Relaxed surfaces of MoNb4Ge5Sb5 (P4/nmm)

Miller indices refer to the conventional cell with roughly a = 3.7 Å, c = 40.9 Å. A slab's termination, or an adsorbate's site, needn't be the most stable one. Unless it was free, the lattice is the bulk crystal's, which may come from another functional.

A (001) slab (10 Ge, 2 Mo, 8 Nb and 10 Sb atoms, net moment 0.5 μB), relaxed in r2SCAN with the first 22 atoms held:
30
Lattice="3.7375 0 0 0 3.7375 0 0 0 53.6516" pbc="T T F"
Mo 2.803 2.803 12.261
Sb 0.934 0.934 13.335
Sb 2.803 2.803 15.202
Nb 0.934 0.934 16.36
Ge 2.803 0.934 18.385
Ge 0.934 2.803 18.385
Nb 2.803 2.803 20.404
Sb 0.934 0.934 21.568
Sb 2.803 2.803 23.43
Nb 0.934 0.934 24.593
Ge 2.803 0.934 26.615
Ge 0.934 2.803 26.615
Nb 2.803 2.803 28.636
Sb 0.934 0.934 29.799
Sb 2.803 2.803 31.664
Nb 0.934 0.934 32.827
Ge 2.803 0.934 34.848
Ge 0.934 2.803 34.848
Nb 2.803 2.803 36.87
Sb 0.934 0.934 38.033
Sb 2.803 2.803 39.895
Nb 0.934 0.934 41.059
Sb 2.803 2.803 7.214
Mo 0.934 0.934 8.489
Ge 2.803 0.934 10.327
Ge 0.934 2.803 10.327
Ge 2.803 0.934 43.09
Ge 0.934 2.803 43.09
Nb 2.803 2.803 45.087
Sb 0.934 0.934 46.305

A (001) slab (10 Ge, 2 Mo, 8 Nb and 10 Sb atoms), relaxed in r2SCAN with the first 22 atoms held:
30
Lattice="3.7375 0 0 0 3.7375 0 0 0 53.6561" pbc="T T F"
Nb 2.803 2.803 12.598
Sb 0.934 0.934 13.757
Sb 2.803 2.803 15.623
Mo 0.934 0.934 16.698
Ge 2.803 0.934 18.596
Ge 0.934 2.803 18.596
Mo 2.803 2.803 20.494
Sb 0.934 0.934 21.568
Sb 2.803 2.803 23.435
Nb 0.934 0.934 24.593
Ge 2.803 0.934 26.618
Ge 0.934 2.803 26.618
Nb 2.803 2.803 28.637
Sb 0.934 0.934 29.801
Sb 2.803 2.803 31.663
Nb 0.934 0.934 32.826
Ge 2.803 0.934 34.848
Ge 0.934 2.803 34.848
Nb 2.803 2.803 36.869
Sb 0.934 0.934 38.033
Sb 2.803 2.803 39.897
Nb 0.934 0.934 41.06
Sb 2.803 2.803 7.35
Nb 0.934 0.934 8.567
Ge 2.803 0.934 10.56
Ge 0.934 2.803 10.56
Ge 2.803 0.934 43.091
Ge 0.934 2.803 43.091
Nb 2.803 2.803 45.09
Sb 0.934 0.934 46.308

A (001) slab (10 Ge, 2 Mo, 8 Nb and 10 Sb atoms), relaxed in RPBE with the first 26 atoms held:
30
Lattice="3.7737 0 0 0 3.7737 0 0 0 54.1461" pbc="T T F"
Sb 2.83 2.83 6.043
Mo 0.943 0.943 7.335
Ge 2.83 0.943 9.191
Ge 0.943 2.83 9.191
Mo 2.83 2.83 11.116
Sb 0.943 0.943 12.241
Sb 2.83 2.83 14.143
Nb 0.943 0.943 15.283
Ge 2.83 0.943 17.341
Ge 0.943 2.83 17.341
Nb 2.83 2.83 19.378
Sb 0.943 0.943 20.55
Sb 2.83 2.83 22.446
Nb 0.943 0.943 23.616
Ge 2.83 0.943 25.661
Ge 0.943 2.83 25.661
Nb 2.83 2.83 27.705
Sb 0.943 0.943 28.877
Sb 2.83 2.83 30.772
Nb 0.943 0.943 31.944
Ge 2.83 0.943 33.988
Ge 0.943 2.83 33.988
Nb 2.83 2.83 36.033
Sb 0.943 0.943 37.203
Sb 2.83 2.83 39.099
Nb 0.943 0.943 40.271
Ge 2.83 0.943 42.324
Ge 0.943 2.83 42.324
Nb 2.83 2.83 44.34
Sb 0.943 0.943 45.579

A (001) slab (10 Ge, 2 Mo, 8 Nb and 10 Sb atoms), relaxed in RPBE with the first 26 atoms held:
30
Lattice="3.7737 0 0 0 3.7737 0 0 0 54.1461" pbc="T T F"
Sb 0.943 0.943 6.088
Nb 2.83 2.83 7.321
Ge 2.83 0.943 9.338
Ge 0.943 2.83 9.338
Nb 0.943 0.943 11.375
Sb 2.83 2.83 12.547
Sb 0.943 0.943 14.443
Nb 2.83 2.83 15.613
Ge 2.83 0.943 17.658
Ge 0.943 2.83 17.658
Nb 0.943 0.943 19.702
Sb 2.83 2.83 20.874
Sb 0.943 0.943 22.769
Nb 2.83 2.83 23.941
Ge 2.83 0.943 25.985
Ge 0.943 2.83 25.985
Nb 0.943 0.943 28.03
Sb 2.83 2.83 29.2
Sb 0.943 0.943 31.096
Nb 2.83 2.83 32.268
Ge 2.83 0.943 34.305
Ge 0.943 2.83 34.305
Nb 0.943 0.943 36.363
Sb 2.83 2.83 37.503
Sb 0.943 0.943 39.405
Mo 2.83 2.83 40.53
Ge 2.83 0.943 42.496
Ge 0.943 2.83 42.496
Mo 0.943 0.943 44.347
Sb 2.83 2.83 45.647

A (001) slab with H added as an adsorbate (20 Ge, 1 H, 4 Mo, 16 Nb and 20 Sb atoms), relaxed in RPBE with the first 52 atoms held:
61
Lattice="3.7737 3.7737 0 -3.7737 3.7737 0 0 0 54.1461" pbc="T T F"
Sb 0.943 0.943 6.088
Sb 0.943 4.717 6.088
Nb -0.943 2.83 7.321
Nb 2.83 2.83 7.321
Ge -0.943 0.943 9.338
Ge -2.83 2.83 9.338
Ge 0.943 2.83 9.338
Ge -0.943 4.717 9.338
Nb 0.943 0.943 11.375
Nb 0.943 4.717 11.375
Sb -0.943 2.83 12.547
Sb 2.83 2.83 12.547
Sb 0.943 0.943 14.443
Sb 0.943 4.717 14.443
Nb -0.943 2.83 15.613
Nb 2.83 2.83 15.613
Ge -0.943 0.943 17.658
Ge -2.83 2.83 17.658
Ge 0.943 2.83 17.658
Ge -0.943 4.717 17.658
Nb 0.943 0.943 19.702
Nb 0.943 4.717 19.702
Sb -0.943 2.83 20.874
Sb 2.83 2.83 20.874
Sb 0.943 0.943 22.769
Sb 0.943 4.717 22.769
Nb -0.943 2.83 23.941
Nb 2.83 2.83 23.941
Ge -0.943 0.943 25.985
Ge -2.83 2.83 25.985
Ge 0.943 2.83 25.985
Ge -0.943 4.717 25.985
Nb 0.943 0.943 28.03
Nb 0.943 4.717 28.03
Sb -0.943 2.83 29.2
Sb 2.83 2.83 29.2
Sb 0.943 0.943 31.096
Sb 0.943 4.717 31.096
Nb -0.943 2.83 32.268
Nb 2.83 2.83 32.268
Ge -0.943 0.943 34.305
Ge -2.83 2.83 34.305
Ge 0.943 2.83 34.305
Ge -0.943 4.717 34.305
Nb 0.943 0.943 36.363
Nb 0.943 4.717 36.363
Sb -0.943 2.83 37.503
Sb 2.83 2.83 37.503
Sb 0.943 0.943 39.405
Sb 0.943 4.717 39.405
Mo -0.943 2.83 40.53
Mo 2.83 2.83 40.53
Ge -0.933 0.943 42.493
Ge -2.831 2.842 42.496
Ge 0.943 2.819 42.496
Ge -0.955 4.717 42.498
Mo 0.948 4.717 44.339
Mo 0.938 0.943 44.412
Sb -0.947 2.832 45.665
Sb 2.827 2.829 45.665
H 0.964 4.717 46.093

A (001) slab with H added as an adsorbate (20 Ge, 1 H, 4 Mo, 16 Nb and 20 Sb atoms), relaxed in RPBE with the first 52 atoms held:
61
Lattice="3.7737 3.7737 0 -3.7737 3.7737 0 0 0 54.1461" pbc="T T F"
Sb -0.943 2.83 6.043
Sb 2.83 2.83 6.043
Mo 0.943 0.943 7.335
Mo 0.943 4.717 7.335
Ge -0.943 0.943 9.191
Ge -2.83 2.83 9.191
Ge 0.943 2.83 9.191
Ge -0.943 4.717 9.191
Mo -0.943 2.83 11.116
Mo 2.83 2.83 11.116
Sb 0.943 0.943 12.241
Sb 0.943 4.717 12.241
Sb -0.943 2.83 14.143
Sb 2.83 2.83 14.143
Nb 0.943 0.943 15.283
Nb 0.943 4.717 15.283
Ge -0.943 0.943 17.341
Ge -2.83 2.83 17.341
Ge 0.943 2.83 17.341
Ge -0.943 4.717 17.341
Nb -0.943 2.83 19.378
Nb 2.83 2.83 19.378
Sb 0.943 0.943 20.55
Sb 0.943 4.717 20.55
Sb -0.943 2.83 22.446
Sb 2.83 2.83 22.446
Nb 0.943 0.943 23.616
Nb 0.943 4.717 23.616
Ge -0.943 0.943 25.661
Ge -2.83 2.83 25.661
Ge 0.943 2.83 25.661
Ge -0.943 4.717 25.661
Nb -0.943 2.83 27.705
Nb 2.83 2.83 27.705
Sb 0.943 0.943 28.877
Sb 0.943 4.717 28.877
Sb -0.943 2.83 30.772
Sb 2.83 2.83 30.772
Nb 0.943 0.943 31.944
Nb 0.943 4.717 31.944
Ge -0.943 0.943 33.988
Ge -2.83 2.83 33.988
Ge 0.943 2.83 33.988
Ge -0.943 4.717 33.988
Nb -0.943 2.83 36.033
Nb 2.83 2.83 36.033
Sb 0.943 0.943 37.203
Sb 0.943 4.717 37.203
Sb -0.943 2.83 39.099
Sb 2.83 2.83 39.099
Nb 0.943 0.943 40.271
Nb 0.943 4.717 40.271
Ge 0.943 2.835 42.323
Ge -0.939 4.717 42.323
Ge 2.825 4.717 42.323
Ge 0.943 6.599 42.323
Nb -0.943 2.83 44.332
Nb 2.83 2.83 44.332
Sb 0.943 0.943 45.486
Sb 0.944 4.717 45.689
H 0.943 0.943 47.202

A (001) slab with CH3 added as an adsorbate (1 C, 20 Ge, 3 H, 4 Mo, 16 Nb and 20 Sb atoms), relaxed in RPBE with the first 52 atoms held:
64
Lattice="3.7737 3.7737 0 -3.7737 3.7737 0 0 0 54.1461" pbc="T T F"
Sb -0.943 2.83 6.043
Sb 2.83 2.83 6.043
Mo 0.943 0.943 7.335
Mo 0.943 4.717 7.335
Ge -0.943 0.943 9.191
Ge -2.83 2.83 9.191
Ge 0.943 2.83 9.191
Ge -0.943 4.717 9.191
Mo -0.943 2.83 11.116
Mo 2.83 2.83 11.116
Sb 0.943 0.943 12.241
Sb 0.943 4.717 12.241
Sb -0.943 2.83 14.143
Sb 2.83 2.83 14.143
Nb 0.943 0.943 15.283
Nb 0.943 4.717 15.283
Ge -0.943 0.943 17.341
Ge -2.83 2.83 17.341
Ge 0.943 2.83 17.341
Ge -0.943 4.717 17.341
Nb -0.943 2.83 19.378
Nb 2.83 2.83 19.378
Sb 0.943 0.943 20.55
Sb 0.943 4.717 20.55
Sb -0.943 2.83 22.446
Sb 2.83 2.83 22.446
Nb 0.943 0.943 23.616
Nb 0.943 4.717 23.616
Ge -0.943 0.943 25.661
Ge -2.83 2.83 25.661
Ge 0.943 2.83 25.661
Ge -0.943 4.717 25.661
Nb -0.943 2.83 27.705
Nb 2.83 2.83 27.705
Sb 0.943 0.943 28.877
Sb 0.943 4.717 28.877
Sb -0.943 2.83 30.772
Sb 2.83 2.83 30.772
Nb 0.943 0.943 31.944
Nb 0.943 4.717 31.944
Ge -0.943 0.943 33.988
Ge -2.83 2.83 33.988
Ge 0.943 2.83 33.988
Ge -0.943 4.717 33.988
Nb -0.943 2.83 36.033
Nb 2.83 2.83 36.033
Sb 0.943 0.943 37.203
Sb 0.943 4.717 37.203
Sb -0.943 2.83 39.099
Sb 2.83 2.83 39.099
Nb 0.943 0.943 40.271
Nb 0.943 4.717 40.271
Ge 0.942 2.834 42.324
Ge -0.941 4.717 42.324
Ge 2.825 4.717 42.324
Ge 0.942 6.6 42.324
Nb -0.946 2.831 44.331
Nb 2.828 2.829 44.331
Sb 0.937 0.943 45.506
Sb 0.942 4.717 45.682
C 0.905 0.943 47.705
H -0.144 0.943 48.023
H 1.416 1.845 48.057
H -2.358 3.815 48.057

A (001) slab with CH3 added as an adsorbate (1 C, 20 Ge, 3 H, 4 Mo, 16 Nb and 20 Sb atoms), relaxed in RPBE with the first 52 atoms held:
64
Lattice="3.7737 3.7737 0 -3.7737 3.7737 0 0 0 54.1461" pbc="T T F"
Sb 0.943 0.943 6.088
Sb 0.943 4.717 6.088
Nb -0.943 2.83 7.321
Nb 2.83 2.83 7.321
Ge -0.943 0.943 9.338
Ge -2.83 2.83 9.338
Ge 0.943 2.83 9.338
Ge -0.943 4.717 9.338
Nb 0.943 0.943 11.375
Nb 0.943 4.717 11.375
Sb -0.943 2.83 12.547
Sb 2.83 2.83 12.547
Sb 0.943 0.943 14.443
Sb 0.943 4.717 14.443
Nb -0.943 2.83 15.613
Nb 2.83 2.83 15.613
Ge -0.943 0.943 17.658
Ge -2.83 2.83 17.658
Ge 0.943 2.83 17.658
Ge -0.943 4.717 17.658
Nb 0.943 0.943 19.702
Nb 0.943 4.717 19.702
Sb -0.943 2.83 20.874
Sb 2.83 2.83 20.874
Sb 0.943 0.943 22.769
Sb 0.943 4.717 22.769
Nb -0.943 2.83 23.941
Nb 2.83 2.83 23.941
Ge -0.943 0.943 25.985
Ge -2.83 2.83 25.985
Ge 0.943 2.83 25.985
Ge -0.943 4.717 25.985
Nb 0.943 0.943 28.03
Nb 0.943 4.717 28.03
Sb -0.943 2.83 29.2
Sb 2.83 2.83 29.2
Sb 0.943 0.943 31.096
Sb 0.943 4.717 31.096
Nb -0.943 2.83 32.268
Nb 2.83 2.83 32.268
Ge -0.943 0.943 34.305
Ge -2.83 2.83 34.305
Ge 0.943 2.83 34.305
Ge -0.943 4.717 34.305
Nb 0.943 0.943 36.363
Nb 0.943 4.717 36.363
Sb -0.943 2.83 37.503
Sb 2.83 2.83 37.503
Sb 0.943 0.943 39.405
Sb 0.943 4.717 39.405
Mo -0.943 2.83 40.53
Mo 2.83 2.83 40.53
Ge -0.944 0.947 42.491
Ge -2.826 2.83 42.489
Ge 0.94 2.83 42.492
Ge -0.944 4.713 42.491
Mo -2.83 4.715 44.353
Mo 0.944 4.719 44.353
Sb 2.825 2.83 45.619
Sb -0.94 2.83 45.765
C 2.813 2.83 47.828
H 1.77 2.83 48.161
H 3.331 3.732 48.172
H -0.443 5.703 48.172
